Relaxed structures from a DFT study of interstitial H in amorphous In-Ga-Zn oxide (In:Ga:Zn = 2:1:3)

They can include metastable forms and reference structures, such as a clean host or a free molecule. Learned potentials proposed many of the starting structures, and made any amorphous part.

A periodic cell (Ga12HIn24O90Zn36, charge -1), relaxed in HSE06:
163
Lattice="12.759 0 0 0 12.759 0 0 0 12.759" pbc="T T T"
O 10.006 3.581 0.006
O 3.21 2.129 0.111
Zn 4.575 3.504 0.093
O 7.304 4.632 0.217
Zn 9.236 0.235 0.494
O 5.521 0.53 0.512
Zn 10.531 5.482 0.497
Zn 1.282 11.605 0.543
O 3.33 4.923 0.57
Ga 12.042 9.249 0.645
Zn 11.601 2.653 0.736
Ga 8.387 3.323 0.828
O 10.841 10.634 0.947
Zn 6.479 11.624 0.949
In 1.25 5.048 1.058
O 6.172 7.17 1.134
O 0.896 9.834 1.148
Zn 2.204 8.517 1.34
Zn 1.755 1.96 1.405
O 5.309 10.084 1.373
O 12.023 4.639 1.506
O 11.418 7.789 1.502
O 0.962 0.271 1.74
Zn 9.467 7.926 1.735
Zn 6.307 5.33 1.766
O 9.25 6.016 1.873
O 5.341 3.486 1.951
O 1.604 6.818 2.186
In 5.644 1.472 2.361
Zn 6.062 8.556 2.377
O 9.139 12.482 2.37
O 8.229 2.568 2.487
O 1.653 3.604 2.573
Ga 10.127 10.957 2.607
O 11.499 2.061 2.686
Zn 4.185 10.594 2.847
Zn 12.508 7.34 2.985
O 9.154 9.433 2.954
Zn 9.747 1.414 3.087
O 3.662 1.525 3.062
O 3.267 8.76 3.057
In 3.637 3.754 3.166
Zn 12.674 0.545 3.297
O 4.34 5.795 3.37
In 11.812 4.061 3.51
Ga 2.952 6.957 3.455
Ga 8.882 5.653 3.578
O 2.661 11.43 3.594
O 7.134 5.042 3.667
In 6.912 11.974 3.681
O 11.266 11.598 3.944
O 0.2 8.931 4.043
Ga 2.841 0.374 4.232
O 12.346 5.936 4.227
O 6.538 8.25 4.191
O 6.431 1.294 4.334
Zn 5.937 6.384 4.429
O 9.713 4.251 4.518
O 5.251 10.767 4.526
In 7.857 2.994 4.552
In 2.04 9.713 4.648
H 5.628 9.886 4.699
O 1.188 1.025 4.785
O 9.33 6.951 4.762
In 8.559 8.851 4.924
O 9.397 1.408 5.043
Ga 11.929 10.078 4.986
O 8.084 11.108 5.147
O 3.434 3.638 5.249
O 2.41 6.976 5.18
O 12.319 3.304 5.317
In 9.872 12.14 5.672
In 1.511 3.11 5.756
O 3.733 0.371 5.858
O 10.369 9.827 5.869
O 0.501 10.97 5.852
Zn 10.896 2.257 6.049
In 0.522 6.442 5.986
Zn 3.505 5.513 6.055
Zn 9.964 5.693 6.098
In 5.461 1.528 6.263
O 6.756 3.178 6.287
O 5.361 6.183 6.305
Zn 0.649 0.093 6.516
O 2.762 9.717 6.545
O 11.444 0.396 6.666
Zn 5.852 8.025 6.811
O 7.858 8.562 6.906
In 4.027 11.303 6.936
O 1.797 5.018 6.982
O 0.028 8.293 7.015
O 11.535 5.869 7.126
Zn 6.646 4.874 7.155
O 5.474 9.844 7.192
In 7.341 10.796 7.184
O 6.073 12.495 7.18
O 0.987 2.11 7.505
O 8.526 5.468 7.536
In 1.008 10.04 7.729
O 9.284 11.613 7.693
O 10.709 2.886 7.89
Zn 10.316 9.879 7.897
O 1.979 12.17 8.007
O 4.614 1.761 8.244
Ga 11.782 7.301 8.22
Zn 8.273 7.312 8.403
Zn 9.363 4.04 8.524
In 2.579 1.401 8.613
In 10.864 0.042 8.667
Ga 12.368 2.758 8.678
O 11.874 10.852 8.669
O 5.66 7.849 8.792
O 10.198 8.096 8.78
Zn 5.412 0.047 9.008
O 5.861 4.817 8.968
Zn 1.83 4.982 8.965
O 7.263 10.322 9.223
O 4.27 11.096 9.23
Ga 5.535 9.665 9.364
Zn 4.748 3.258 9.514
Ga 4.947 6.366 9.461
O 0.21 6.878 9.507
O 12.278 1.204 9.649
O 2.812 3.335 9.681
O 0.213 4.096 9.69
O 1.626 9.625 9.684
O 3.14 6.279 9.758
O 9.398 0.641 10.022
O 8.717 3.503 10.216
In 2.324 11.464 10.282
O 8.024 6.835 10.373
In 8.186 11.724 10.388
O 6.458 0.094 10.503
O 2.785 0.713 10.553
Zn 11.838 10.616 10.634
O 9.847 10.279 10.719
Zn 12.345 5.471 10.807
In 7.164 4.76 10.885
In 9.965 7.934 10.919
In 1.142 8.054 10.92
Ga 9.504 2.118 11.24
O 5.635 3.192 11.246
O 5.633 9.263 11.227
Zn 2.064 2.607 11.308
O 5.44 6.197 11.281
O 10.744 6.147 11.498
O 0.42 11.771 11.458
Zn 12.51 0.831 11.558
O 12.033 8.858 11.58
Zn 6.404 1.48 11.725
In 3.386 6.29 11.87
O 1.154 6.101 11.972
In 6.808 7.722 11.972
Zn 3.788 0.383 12.337
O 2.891 8.286 12.276
O 3.097 11.34 12.336
O 10.73 1.104 12.361
Zn 4.252 9.799 12.405
O 8.127 1.773 12.526
O 0.527 2.467 12.477
Zn 9.301 10.199 12.604
O 8.026 11.595 12.564
O 8.746 8.359 12.664

A periodic cell (Ga12In24O90Zn36), relaxed in r2SCAN:
162
Lattice="12.759 0 0 0 12.759 0 0 0 12.759" pbc="T T T"
Zn 4.571 3.479 0.129
O 3.187 2.114 0.198
O 7.257 4.696 0.235
O 5.483 0.486 0.41
Zn 10.54 5.487 0.512
Zn 1.269 11.579 0.542
Zn 9.127 0.265 0.553
O 3.345 4.912 0.606
Zn 11.553 2.641 0.72
Ga 12.034 9.247 0.678
Ga 8.352 3.38 0.84
Zn 6.348 11.497 0.802
In 1.269 5.012 1.016
O 10.835 10.659 0.976
O 5.968 7.114 1.193
O 0.907 9.805 1.177
O 12.039 4.59 1.449
Zn 2.252 8.529 1.422
O 5.209 9.993 1.358
Zn 1.741 1.852 1.497
O 11.421 7.772 1.529
Zn 6.223 5.298 1.814
Zn 9.466 7.892 1.806
O 1.133 0.101 1.928
O 9.29 5.97 1.914
O 5.312 3.4 1.998
O 1.62 6.778 2.178
In 5.404 1.314 2.312
O 8.364 2.643 2.516
Zn 5.719 8.46 2.499
O 9.081 12.499 2.476
Ga 10.126 10.942 2.649
O 11.63 1.971 2.674
O 1.59 3.594 2.663
O 6.013 12.051 2.771
Zn 4.446 10.827 2.898
Zn 12.532 7.305 2.982
O 9.192 9.409 2.994
O 3.494 1.462 3.121
Zn 9.857 1.537 3.095
O 3.443 8.634 3.073
In 3.622 3.665 3.262
Zn 12.66 0.351 3.356
In 12.193 3.942 3.441
Ga 2.969 6.849 3.442
O 4.337 5.666 3.48
O 7.15 5.081 3.646
Ga 8.965 5.617 3.634
O 11.346 11.541 3.939
O 3.039 11.252 4.014
In 7.526 12.623 4.036
O 0.324 8.856 4.066
O 12.39 5.871 4.197
O 6.526 8.167 4.189
O 6.314 1.551 4.288
Ga 2.795 0.287 4.359
In 7.731 3.151 4.527
Zn 5.955 6.347 4.507
O 9.619 4.187 4.714
O 9.367 6.939 4.816
In 2.23 9.419 4.791
O 1.139 0.937 4.855
In 8.479 8.818 4.921
O 9.243 1.187 4.968
Ga 12.029 9.971 5.018
O 2.407 7.02 5.182
O 8.172 11.075 5.163
O 12.304 3.25 5.348
O 3.493 3.527 5.377
In 1.51 3.046 5.845
In 10.027 11.988 5.756
O 10.431 9.792 5.888
O 0.531 10.939 5.913
O 3.672 0.436 6
Zn 10.771 2.282 6.006
In 0.495 6.404 5.988
Zn 3.513 5.511 6.121
Zn 9.928 5.629 6.166
In 5.333 1.719 6.281
O 6.689 3.31 6.321
O 5.453 10.128 6.34
O 5.298 6.291 6.364
Zn 0.608 0.056 6.602
O 11.42 0.45 6.704
Zn 5.682 8.264 6.669
O 2.748 9.584 6.757
O 7.755 8.607 6.927
O 1.802 5 6.99
O 12.724 8.257 6.992
In 3.891 11.309 7.027
O 11.529 5.799 7.149
In 7.255 10.863 7.129
O 6.233 12.728 7.131
Zn 6.613 4.997 7.193
O 0.932 2.076 7.58
O 8.491 5.516 7.601
In 0.934 9.979 7.792
O 9.267 11.566 7.757
O 10.617 2.869 7.87
Zn 10.281 9.85 7.934
O 1.953 12.168 8.082
Ga 11.734 7.259 8.22
O 4.599 1.859 8.315
Zn 8.234 7.375 8.381
Zn 9.288 4.031 8.539
In 10.788 0.056 8.714
In 2.572 1.439 8.668
Ga 12.278 2.759 8.689
O 5.352 8.134 8.674
O 11.837 10.85 8.709
O 10.165 8.082 8.782
Zn 5.545 0.174 8.918
Zn 1.761 5.023 9.006
O 5.784 4.959 8.976
O 7.161 10.363 9.161
O 4.302 11.131 9.177
Ga 4.881 6.551 9.397
Zn 4.675 3.402 9.541
O 0.183 6.862 9.505
Ga 5.494 9.749 9.605
O 12.175 1.233 9.714
O 0.144 4.096 9.691
O 1.602 9.61 9.738
O 2.748 3.384 9.764
O 3.084 6.327 9.751
O 9.314 0.663 10.069
O 8.629 3.515 10.229
In 2.257 11.48 10.281
O 7.946 6.94 10.365
In 8.145 11.704 10.403
O 6.38 0.045 10.536
O 2.707 0.736 10.607
Zn 11.779 10.601 10.668
Zn 12.267 5.463 10.801
O 9.774 10.255 10.755
In 7.107 4.841 10.876
In 9.895 7.941 10.938
In 1.107 8.025 10.956
O 5.407 6.331 11.223
Ga 9.444 2.144 11.281
O 5.596 3.243 11.253
Zn 2.025 2.606 11.38
O 5.674 9.367 11.393
O 10.685 6.145 11.508
O 0.359 11.754 11.499
Zn 12.437 0.799 11.597
O 11.984 8.851 11.608
Zn 6.362 1.512 11.682
O 1.133 6.042 11.937
In 3.385 6.263 11.866
In 6.772 7.728 12.123
Zn 3.756 0.383 12.291
O 2.848 8.251 12.312
O 3.052 11.333 12.31
O 10.658 1.076 12.429
Zn 4.133 9.755 12.467
O 8.05 1.804 12.57
O 0.521 2.358 12.57
O 7.997 11.588 12.612
O 9.975 3.587 12.729
Zn 9.275 10.19 12.67
O 8.72 8.344 12.752
